Relaxed surfaces of CuIn5S8 (F-43m)

Miller indices refer to the conventional cell with roughly a = 10.8 Å. A slab's termination, or an adsorbate's site, needn't be the most stable one. Unless it was free, the lattice is the bulk crystal's, which may come from another functional.

A (100) slab (4 Cu, 20 In and 32 S atoms), relaxed in r2SCAN with the first 26 atoms held:
56
Lattice="7.5867 0 0 0 15.1734 0 0 0 25.0692" pbc="T T F"
In 0 1.991 11.126
In 0 5.595 11.126
In 0 9.578 11.126
In 0 13.182 11.126
S 1.869 3.793 11.174
S 5.717 3.793 11.174
S 1.869 11.38 11.174
S 5.717 11.38 11.174
S 1.761 0 11.289
S 5.825 0 11.289
S 1.761 7.587 11.289
S 5.825 7.587 11.289
Cu 3.793 3.793 12.535
Cu 3.793 11.38 12.535
S 0 1.761 13.78
S 0 5.825 13.78
S 0 9.348 13.78
S 0 13.412 13.78
In 1.991 0 13.943
In 5.595 0 13.943
S 3.793 1.869 13.895
S 3.793 5.717 13.895
In 1.991 7.587 13.943
In 5.595 7.587 13.943
S 3.793 9.456 13.895
S 3.793 13.304 13.895
Cu 0 0 8.221
S 3.793 2.052 8.198
S 3.793 5.61 8.165
S 3.793 9.564 8.165
S 3.793 13.121 8.198
S 0 2.089 8.454
S 0 5.501 8.499
S 0 9.672 8.499
S 0 13.084 8.454
In 1.965 3.862 8.685
In 5.622 3.862 8.685
In 1.965 11.312 8.685
In 5.622 11.312 8.685
In 3.793 0 9.699
In 3.793 7.587 9.741
In 0 3.826 15.351
In 0 11.348 15.351
In 3.793 2.088 16.367
In 3.793 5.755 16.399
In 3.793 9.419 16.399
In 3.793 13.086 16.367
S 2.123 0 16.609
S 5.464 0 16.609
S 2.006 7.587 16.563
S 5.581 7.587 16.563
Cu 0 0 16.823
S 2.012 3.832 16.891
S 5.575 3.832 16.891
S 2.012 11.341 16.891
S 5.575 11.341 16.891

A (110) slab (3 Cu, 15 In and 24 S atoms), relaxed in r2SCAN:
42
Lattice="7.5867 0 0 0 10.7292 0 0 0 25.9905" pbc="T T F"
S 0 6.596 7.053
S 0 1.789 7.33
In 0 4.298 7.761
In 0 8.067 9.046
S 2.056 9.536 8.997
S 5.531 9.536 8.997
In 1.646 1.274 9.313
In 5.941 1.274 9.313
S 1.956 3.871 9.335
S 5.631 3.871 9.335
Cu 3.793 4.966 9.905
S 3.793 1.243 10.898
In 3.793 9.347 11.016
In 0 3.956 11.112
S 0 1.345 11.223
S 0 6.615 11.188
S 3.793 6.765 11.169
In 3.793 2.611 12.995
S 1.812 4.142 12.995
S 5.775 4.142 12.995
In 1.941 6.861 12.995
In 5.646 6.861 12.995
S 1.998 9.4 12.995
S 5.589 9.4 12.995
Cu 0 10.525 12.995
S 0 1.345 14.768
S 0 6.615 14.802
S 3.793 6.765 14.822
In 0 3.956 14.878
In 3.793 9.347 14.975
S 3.793 1.243 15.093
Cu 3.793 4.966 16.085
In 1.646 1.274 16.677
In 5.941 1.274 16.677
S 1.956 3.871 16.656
S 5.631 3.871 16.656
In 0 8.067 16.944
S 2.056 9.536 16.994
S 5.531 9.536 16.994
In 0 4.298 18.229
S 0 1.789 18.661
S 0 6.596 18.937

A (100) slab (2 Cu, 10 In and 16 S atoms), relaxed in r2SCAN with the first 14 atoms held:
28
Lattice="7.5867 0 0 0 7.5867 0 0 0 23.8237" pbc="T T F"
In 0 3.793 9.852
In 1.991 0 11.126
In 5.595 0 11.126
S 3.793 1.869 11.174
S 3.793 5.717 11.174
S 0 1.761 11.289
S 0 5.825 11.289
Cu 3.793 3.793 12.535
S 1.761 0 13.78
S 5.825 0 13.78
In 0 1.991 13.943
S 1.869 3.793 13.895
S 5.717 3.793 13.895
In 0 5.595 13.943
Cu 0 0 8.22
S 1.977 3.793 8.194
S 5.609 3.793 8.194
S 2.12 0 8.427
S 5.467 0 8.427
In 3.793 2.04 8.709
In 3.793 5.547 8.709
In 3.793 0 15.426
In 1.877 3.793 16.411
In 5.71 3.793 16.411
S 0 2.019 16.537
S 0 5.567 16.537
S 3.793 2.049 16.865
S 3.793 5.537 16.865

A (210) slab (5 Cu, 25 In and 40 S atoms), relaxed in r2SCAN with the first 29 atoms held:
70
Lattice="10.7292 0 0 -5.3646 11.9957 0 0 0 27.7918" pbc="T T F"
In 2.682 1.2 11.497
S -1.246 5.355 11.968
S 4.004 5.407 12.122
S -4.119 11.268 12.139
S 1.36 11.422 12.088
In 3.956 11.486 12.067
In 1.408 5.428 12.186
Cu 0 9.597 12.696
In 6.773 1.769 13.206
S 9.369 1.791 13.27
In 3.956 7.707 13.326
S 1.36 7.771 13.305
S 6.61 7.925 13.253
S 4.119 1.842 13.424
In -2.682 5.998 13.896
S 4.119 10.154 14.367
S 6.61 4.07 14.538
S 1.36 4.224 14.487
In 3.956 4.288 14.466
S -1.36 10.205 14.522
In -3.956 10.226 14.586
Cu 0 2.399 15.095
In 1.408 6.568 15.605
In 3.956 0.51 15.725
S 1.36 0.574 15.704
S 6.61 0.728 15.652
S 4.004 6.589 15.669
S -1.246 6.64 15.824
In 2.682 10.796 16.295
S 4.141 7.719 7.054
S -1.75 7.917 7.352
In 6.455 7.888 7.719
S 1.217 10.411 8.221
S -3.89 10.256 8.532
In -1.27 10.172 8.695
In 2.662 8.394 8.936
Cu 5.291 11.619 8.883
S 4.055 0.692 9.384
S 1.218 6.437 9.607
S 9.116 0.807 9.653
In -1.233 6.92 9.728
In 6.535 0.47 9.837
S 6.895 6.545 9.835
S 1.277 3.141 10.719
S 6.854 2.947 10.84
Cu 5.8 4.906 10.906
In -3.974 8.975 10.887
S -1.374 9.095 10.978
S 4.11 9.064 10.959
In -1.228 2.916 11.085
S 9.334 2.893 16.784
S 4.089 2.955 16.774
In -1.255 9.165 16.78
Cu 5.835 7.036 16.878
S -3.877 9.009 16.907
In 6.73 2.979 16.964
S 1.27 8.845 17.019
S 6.892 5.404 17.976
In -4.07 11.539 17.984
In -1.249 5.027 18.099
S 1.205 5.532 18.149
S -1.522 11.336 18.079
S 4.13 11.247 18.333
In 2.638 3.557 18.86
S 6.757 1.594 19.127
In 9.326 1.755 19.069
S 1.136 1.597 19.55
In 6.461 3.904 20.06
S -1.757 4.025 20.452
S 4.146 4.253 20.688

A (310) slab (7 Cu, 35 In and 56 S atoms), relaxed in r2SCAN with the first 48 atoms held:
98
Lattice="10.7292 0 0 0 16.9644 0 0 0 28.1534" pbc="T T F"
S 6.725 3.369 11.544
S 1.246 3.514 11.472
S 1.36 11.899 11.52
In 3.956 11.96 11.49
In 9.321 3.308 11.574
S 6.61 11.754 11.593
S 9.484 5.877 12.259
In 1.408 14.377 12.296
In 2.682 1.696 12.38
S 4.004 5.95 12.405
Cu 0 10.179 12.38
S 4.004 14.408 12.356
In 1.408 5.98 12.465
S 9.484 14.48 12.501
S 6.725 0.024 13.216
In 9.321 0.085 13.186
S 1.36 8.458 13.241
S 6.61 8.603 13.168
In 3.956 8.397 13.271
S 1.246 16.843 13.289
In 6.773 2.502 13.992
S 4.119 10.966 13.956
S 9.369 2.532 14.052
In 8.047 6.786 14.077
S 9.369 11.039 14.101
Cu 5.365 15.268 14.077
S 4.119 2.605 14.198
In 6.773 11.069 14.161
S 1.36 5.114 14.913
In 3.956 5.174 14.883
S 6.725 13.547 14.937
S 1.246 13.692 14.864
S 6.61 4.968 14.985
In 9.321 13.487 14.967
In 1.408 7.592 15.688
S 4.004 7.622 15.749
S 9.484 16.056 15.652
Cu 0 3.393 15.773
In 2.682 11.875 15.773
S 4.004 16.128 15.798
S 9.484 7.694 15.894
In 1.408 16.159 15.858
S 1.36 1.672 16.634
S 6.61 1.817 16.561
S 6.725 10.203 16.609
In 9.321 10.263 16.579
In 3.956 1.612 16.664
S 1.246 10.058 16.682
S 4.133 7.53 7.048
S 8.963 7.795 7.319
In 6.441 7.824 7.68
S 1.207 10.345 7.819
S 6.806 10.281 8.173
In 9.432 10.185 8.317
Cu 5.278 11.708 8.368
S 9.424 12.784 8.619
In 2.656 8.446 8.825
S 3.736 13.013 8.924
In 1.176 12.564 9.135
S 6.601 15.427 9.548
S 1.215 6.602 9.748
In 9.504 7.127 9.845
S 1.425 15.162 9.76
S 6.901 6.771 9.952
Cu 10.631 16.62 9.961
In 4.073 15.33 10.053
S 4.052 0.901 10.326
S 9.102 1.009 10.512
In 8.039 13.62 10.594
In 6.753 9.315 10.685
S 4.103 9.414 10.721
S 9.355 9.466 10.737
In 6.532 0.729 10.852
Cu 5.782 5.354 11.243
Cu 5.818 8.197 16.908
In 6.613 12.884 17.344
S 9.334 4.111 17.378
S 4.093 4.191 17.35
In 6.73 4.207 17.548
S 9.16 12.624 17.477
In 8.03 16.913 17.643
S 4.095 12.719 17.723
S 6.91 6.768 18.209
In 3.967 15.339 18.185
S 1.411 15.326 18.31
In 9.493 6.394 18.404
S 1.205 6.925 18.355
S 6.553 15.12 18.61
In 1.343 0.873 19.017
S 3.902 0.767 19.134
In 2.633 5.045 19.336
S 9.501 0.723 19.503
In 9.346 3.295 19.802
S 6.767 3.157 19.885
S 1.155 3.183 20.266
In 6.463 5.568 20.482
S 8.978 5.741 20.862
S 4.147 6.021 21.033
